Relaxed surfaces of Cu4Ni2Sn5 (C2/c)

Miller indices refer to the conventional cell with roughly a = 10.9 Å, b = 7.2 Å, c = 9.7 Å, beta = 98.8°. A slab's termination, or an adsorbate's site, needn't be the most stable one. Unless it was free, the lattice is the bulk crystal's, which may come from another functional.

A (112) slab with H added as an adsorbate (24 Cu, 1 H, 12 Ni and 30 Sn atoms), relaxed in RPBE with the first 38 atoms held:
67
Lattice="6.7086 0 0 -0.1172 16.3892 0 0 0 24.3965" pbc="T T F"
Sn 5.556 3.453 5.88
Cu 6.323 14.061 6.185
Sn 4.148 15.778 6.241
Sn 3.045 5.651 6.325
Sn 5.75 8.945 6.319
Sn 1.706 12.268 6.252
Cu 6.012 11.56 7.184
Cu 4.092 13.223 7.19
Cu 0.008 0.006 7.297
Ni 1.894 14.732 7.261
Cu 2.652 3.189 7.401
Cu 0.646 4.831 7.378
Ni 5.268 6.456 7.401
Cu 3.327 8.184 7.351
Ni 4.68 1.629 7.539
Ni 1.288 9.923 7.467
Sn 0.881 7.348 8.204
Cu 0.322 2.437 8.267
Sn 3.736 10.725 8.307
Sn 2.391 0.663 8.491
Sn 4.83 4.19 8.724
Sn 6.404 13.949 8.774
Sn 2.806 13.803 9.485
Sn 0.109 10.771 9.697
Sn 5.586 0.659 9.812
Sn 4.475 7.293 9.773
Cu 2.29 8.999 9.767
Sn 1.738 4.121 9.923
Ni 1.24 1.562 10.782
Ni 4.563 9.825 10.815
Cu 5.989 3.235 10.948
Cu 2.021 6.625 10.868
Cu 0.052 8.261 10.864
Cu 2.576 11.43 10.948
Cu 5.1 14.598 11.032
Cu 3.131 16.234 11.028
Ni 4.029 4.908 11.115
Ni 0.589 13.035 11.081
Sn 3.527 2.35 11.982
Sn 6.382 5.825 12.104
Cu 2.858 13.86 12.13
Sn 0.675 15.572 12.132
Sn 5.046 12.082 12.213
Sn 2.359 9.048 12.434
Sn 5.475 8.934 13.104
Sn 0.432 2.288 13.171
Sn 2.857 5.794 13.373
Cu 4.938 4.041 13.636
Sn 1.406 12.134 13.603
Sn 4.267 15.525 13.69
Ni 0.576 4.85 14.377
Ni 3.862 12.966 14.417
Ni 6.706 0.023 14.503
Cu 4.62 1.648 14.525
Cu 2.605 3.284 14.504
Cu 1.821 14.681 14.552
Cu 5.249 6.426 14.68
Ni 3.273 8.101 14.699
Cu 5.84 11.285 14.747
Cu 1.071 9.633 14.756
Sn 2.224 0.817 15.578
Sn 6.099 13.926 15.583
Sn 1.017 7.075 15.66
Cu 5.543 8.823 15.715
Sn 3.43 10.66 15.659
H 4.336 7.51 15.814
Sn 6.437 3 16.028

A (112) slab with H added as an adsorbate (24 Cu, 1 H, 12 Ni and 30 Sn atoms), relaxed in RPBE with the first 38 atoms held:
67
Lattice="6.7086 0 0 -0.1172 16.3892 0 0 0 24.3965" pbc="T T F"
Sn 5.556 3.453 5.88
Cu 6.323 14.061 6.185
Sn 4.148 15.778 6.241
Sn 3.045 5.651 6.325
Sn 5.75 8.945 6.319
Sn 1.706 12.268 6.252
Cu 6.012 11.56 7.184
Cu 4.092 13.223 7.19
Cu 0.008 0.006 7.297
Ni 1.894 14.732 7.261
Cu 2.652 3.189 7.401
Cu 0.646 4.831 7.378
Ni 5.268 6.456 7.401
Cu 3.327 8.184 7.351
Ni 4.68 1.629 7.539
Ni 1.288 9.923 7.467
Sn 0.881 7.348 8.204
Cu 0.322 2.437 8.267
Sn 3.736 10.725 8.307
Sn 2.391 0.663 8.491
Sn 4.83 4.19 8.724
Sn 6.404 13.949 8.774
Sn 2.806 13.803 9.485
Sn 0.109 10.771 9.697
Sn 5.586 0.659 9.812
Sn 4.475 7.293 9.773
Cu 2.29 8.999 9.767
Sn 1.738 4.121 9.923
Ni 1.24 1.562 10.782
Ni 4.563 9.825 10.815
Cu 5.989 3.235 10.948
Cu 2.021 6.625 10.868
Cu 0.052 8.261 10.864
Cu 2.576 11.43 10.948
Cu 5.1 14.598 11.032
Cu 3.131 16.234 11.028
Ni 4.029 4.908 11.115
Ni 0.589 13.035 11.081
Sn 3.529 2.346 11.99
Sn 6.392 5.818 12.083
Cu 2.87 13.851 12.14
Sn 5.018 12.102 12.233
Sn 0.695 15.544 12.161
Sn 2.336 9.069 12.416
Sn 5.456 8.918 13.122
Sn 0.436 2.269 13.18
Sn 2.887 5.816 13.405
Sn 1.391 12.119 13.547
Cu 4.958 4.033 13.624
Sn 4.304 15.577 13.6
Ni 0.593 4.859 14.352
Cu 2.617 3.302 14.493
Ni -0.086 16.373 14.525
Cu 4.644 1.655 14.566
Cu 5.266 6.473 14.606
Ni 3.256 8.126 14.631
Ni 3.818 12.996 14.554
Cu 1.053 9.663 14.723
Cu 5.834 11.331 14.741
Cu 1.88 14.671 14.694
Sn 2.229 0.87 15.586
Sn 3.438 10.578 15.65
Sn 6.098 13.941 15.56
Sn 1.006 7.095 15.657
Cu 5.536 8.809 15.709
H 2.976 13.774 15.657
Sn 6.45 3.059 16.032

A (112) slab with H added as an adsorbate (24 Cu, 1 H, 12 Ni and 30 Sn atoms), relaxed in RPBE with the first 38 atoms held:
67
Lattice="6.7086 0 0 -0.1172 16.3892 0 0 0 24.3965" pbc="T T F"
Sn 5.556 3.453 5.88
Cu 6.323 14.061 6.185
Sn 4.148 15.778 6.241
Sn 3.045 5.651 6.325
Sn 5.75 8.945 6.319
Sn 1.706 12.268 6.252
Cu 6.012 11.56 7.184
Cu 4.092 13.223 7.19
Cu 0.008 0.006 7.297
Ni 1.894 14.732 7.261
Cu 2.652 3.189 7.401
Cu 0.646 4.831 7.378
Ni 5.268 6.456 7.401
Cu 3.327 8.184 7.351
Ni 4.68 1.629 7.539
Ni 1.288 9.923 7.467
Sn 0.881 7.348 8.204
Cu 0.322 2.437 8.267
Sn 3.736 10.725 8.307
Sn 2.391 0.663 8.491
Sn 4.83 4.19 8.724
Sn 6.404 13.949 8.774
Sn 2.806 13.803 9.485
Sn 0.109 10.771 9.697
Sn 5.586 0.659 9.812
Sn 4.475 7.293 9.773
Cu 2.29 8.999 9.767
Sn 1.738 4.121 9.923
Ni 1.24 1.562 10.782
Ni 4.563 9.825 10.815
Cu 5.989 3.235 10.948
Cu 2.021 6.625 10.868
Cu 0.052 8.261 10.864
Cu 2.576 11.43 10.948
Cu 5.1 14.598 11.032
Cu 3.131 16.234 11.028
Ni 4.029 4.908 11.115
Ni 0.589 13.035 11.081
Sn 3.535 2.35 11.98
Sn 6.388 5.821 12.094
Cu 2.881 13.858 12.134
Sn 0.679 15.565 12.132
Sn 5.062 12.064 12.234
Sn 2.315 9.066 12.425
Sn 5.417 8.894 13.099
Sn 0.447 2.284 13.167
Sn 2.903 5.821 13.407
Cu 4.959 4.046 13.641
Sn 1.417 12.153 13.568
Sn 4.279 15.524 13.694
Ni 0.602 4.826 14.342
Ni 3.883 12.944 14.443
Ni 0.012 0.03 14.504
Cu 4.636 1.651 14.522
Cu 2.63 3.287 14.494
Cu 1.844 14.687 14.55
Cu 5.294 6.498 14.632
Ni 3.269 8.15 14.649
Cu 1.075 9.641 14.777
Cu 5.885 11.352 14.841
Sn 2.239 0.827 15.578
Sn 3.44 10.62 15.632
Sn 6.116 13.987 15.602
Sn 1.059 7.018 15.67
Cu 5.539 8.825 15.717
Sn 6.452 3.012 16.021
H 6.597 10.167 15.959

A (112) slab with S added as an adsorbate (24 Cu, 12 Ni, 1 S and 30 Sn atoms), relaxed in RPBE with the first 38 atoms held:
67
Lattice="6.7086 0 0 -0.1172 16.3892 0 0 0 24.3965" pbc="T T F"
Sn 5.556 3.453 5.88
Cu 6.323 14.061 6.185
Sn 4.148 15.778 6.241
Sn 3.045 5.651 6.325
Sn 5.75 8.945 6.319
Sn 1.706 12.268 6.252
Cu 6.012 11.56 7.184
Cu 4.092 13.223 7.19
Cu 0.008 0.006 7.297
Ni 1.894 14.732 7.261
Cu 2.652 3.189 7.401
Cu 0.646 4.831 7.378
Ni 5.268 6.456 7.401
Cu 3.327 8.184 7.351
Ni 4.68 1.629 7.539
Ni 1.288 9.923 7.467
Sn 0.881 7.348 8.204
Cu 0.322 2.437 8.267
Sn 3.736 10.725 8.307
Sn 2.391 0.663 8.491
Sn 4.83 4.19 8.724
Sn 6.404 13.949 8.774
Sn 2.806 13.803 9.485
Sn 0.109 10.771 9.697
Sn 5.586 0.659 9.812
Sn 4.475 7.293 9.773
Cu 2.29 8.999 9.767
Sn 1.738 4.121 9.923
Ni 1.24 1.562 10.782
Ni 4.563 9.825 10.815
Cu 5.989 3.235 10.948
Cu 2.021 6.625 10.868
Cu 0.052 8.261 10.864
Cu 2.576 11.43 10.948
Cu 5.1 14.598 11.032
Cu 3.131 16.234 11.028
Ni 4.029 4.908 11.115
Ni 0.589 13.035 11.081
Sn 3.516 2.332 11.943
Sn 6.378 5.867 12.138
Cu 2.855 13.86 12.118
Sn 0.677 15.574 12.109
Sn 5.049 12.076 12.201
Sn 2.344 9.058 12.433
Sn 5.456 8.896 13.15
Sn 0.461 2.29 13.254
Sn 2.882 5.798 13.332
Cu 4.969 3.995 13.474
Sn 1.374 12.118 13.569
Sn 4.234 15.534 13.702
Ni 0.653 4.845 14.336
Ni 3.842 12.979 14.374
Cu 4.636 1.631 14.504
Cu 2.684 3.301 14.483
Cu 1.802 14.652 14.538
Ni 6.583 16.356 14.468
Ni 3.288 8.111 14.645
Cu 1.038 9.633 14.747
Cu 5.788 11.276 14.745
Cu 5.214 6.124 14.887
Sn 2.181 0.836 15.544
Sn 6.077 13.902 15.569
Sn 1.03 7.062 15.687
Sn 3.355 10.711 15.687
Cu 5.567 8.894 15.814
Sn 6.026 3.389 16.006
S 4.187 7.267 16.533

A (112) slab with S added as an adsorbate (24 Cu, 12 Ni, 1 S and 30 Sn atoms), relaxed in RPBE with the first 38 atoms held:
67
Lattice="6.7086 0 0 -0.1172 16.3892 0 0 0 24.3965" pbc="T T F"
Sn 5.556 3.453 5.88
Cu 6.323 14.061 6.185
Sn 4.148 15.778 6.241
Sn 3.045 5.651 6.325
Sn 5.75 8.945 6.319
Sn 1.706 12.268 6.252
Cu 6.012 11.56 7.184
Cu 4.092 13.223 7.19
Cu 0.008 0.006 7.297
Ni 1.894 14.732 7.261
Cu 2.652 3.189 7.401
Cu 0.646 4.831 7.378
Ni 5.268 6.456 7.401
Cu 3.327 8.184 7.351
Ni 4.68 1.629 7.539
Ni 1.288 9.923 7.467
Sn 0.881 7.348 8.204
Cu 0.322 2.437 8.267
Sn 3.736 10.725 8.307
Sn 2.391 0.663 8.491
Sn 4.83 4.19 8.724
Sn 6.404 13.949 8.774
Sn 2.806 13.803 9.485
Sn 0.109 10.771 9.697
Sn 5.586 0.659 9.812
Sn 4.475 7.293 9.773
Cu 2.29 8.999 9.767
Sn 1.738 4.121 9.923
Ni 1.24 1.562 10.782
Ni 4.563 9.825 10.815
Cu 5.989 3.235 10.948
Cu 2.021 6.625 10.868
Cu 0.052 8.261 10.864
Cu 2.576 11.43 10.948
Cu 5.1 14.598 11.032
Cu 3.131 16.234 11.028
Ni 4.029 4.908 11.115
Ni 0.589 13.035 11.081
Sn 3.534 2.349 11.97
Sn 6.393 5.827 12.078
Cu 2.888 13.868 12.121
Sn 0.674 15.562 12.136
Sn 5.062 12.065 12.283
Sn 2.353 9.048 12.416
Sn 0.459 2.287 13.16
Sn 5.477 8.928 13.152
Sn 2.933 5.812 13.387
Sn 1.415 12.172 13.525
Cu 4.974 4.033 13.609
Sn 4.235 15.548 13.677
Ni 0.615 4.807 14.309
Ni 6.695 0.053 14.489
Cu 4.621 1.657 14.524
Cu 2.64 3.293 14.486
Ni 3.831 12.967 14.456
Cu 5.344 6.472 14.618
Ni 3.339 8.131 14.618
Cu 1.803 14.684 14.568
Cu 1.092 9.617 14.671
Cu 5.898 11.474 14.899
Sn 2.216 0.837 15.581
Sn 3.443 10.596 15.647
Sn 6.051 14.071 15.628
Sn 1.141 6.982 15.654
Cu 5.504 8.72 15.849
Sn 6.429 3.024 16.005
S 0.132 10.323 16.655

A (112) slab (24 Cu, 12 Ni and 30 Sn atoms), relaxed in RPBE with the first 38 atoms held:
66
Lattice="6.7086 0 0 -0.1172 16.3892 0 0 0 24.3965" pbc="T T F"
Sn 5.556 3.453 5.88
Cu 6.323 14.061 6.185
Sn 4.148 15.778 6.241
Sn 3.045 5.651 6.325
Sn 5.75 8.945 6.319
Sn 1.706 12.268 6.252
Cu 6.012 11.56 7.184
Cu 4.092 13.223 7.19
Cu 0.008 0.006 7.297
Ni 1.894 14.732 7.261
Cu 2.652 3.189 7.401
Cu 0.646 4.831 7.378
Ni 5.268 6.456 7.401
Cu 3.327 8.184 7.351
Ni 4.68 1.629 7.539
Ni 1.288 9.923 7.467
Sn 0.881 7.348 8.204
Cu 0.322 2.437 8.267
Sn 3.736 10.725 8.307
Sn 2.391 0.663 8.491
Sn 4.83 4.19 8.724
Sn 6.404 13.949 8.774
Sn 2.806 13.803 9.485
Sn 0.109 10.771 9.697
Sn 5.586 0.659 9.812
Sn 4.475 7.293 9.773
Cu 2.29 8.999 9.767
Sn 1.738 4.121 9.923
Ni 1.24 1.562 10.782
Ni 4.563 9.825 10.815
Cu 5.989 3.235 10.948
Cu 2.021 6.625 10.868
Cu 0.052 8.261 10.864
Cu 2.576 11.43 10.948
Cu 5.1 14.598 11.032
Cu 3.131 16.234 11.028
Ni 4.029 4.908 11.115
Ni 0.589 13.035 11.081
Sn 3.53 2.348 11.978
Sn 6.394 5.815 12.09
Cu 2.862 13.858 12.132
Sn 0.674 15.568 12.134
Sn 5.043 12.087 12.207
Sn 2.342 9.063 12.415
Sn 5.453 8.909 13.123
Sn 0.439 2.281 13.171
Sn 2.881 5.808 13.412
Cu 4.951 4.031 13.624
Sn 1.414 12.134 13.597
Sn 4.269 15.512 13.696
Ni 0.589 4.842 14.363
Ni 3.861 12.94 14.436
Ni 0 0.018 14.507
Cu 4.622 1.64 14.523
Cu 2.615 3.28 14.498
Cu 5.262 6.466 14.611
Ni 3.255 8.129 14.638
Cu 1.825 14.675 14.557
Cu 1.065 9.642 14.718
Cu 5.85 11.303 14.725
Sn 2.224 0.816 15.58
Sn 6.101 13.924 15.588
Sn 1.004 7.085 15.665
Cu 5.54 8.801 15.713
Sn 3.454 10.595 15.653
Sn 6.428 3.009 16.02
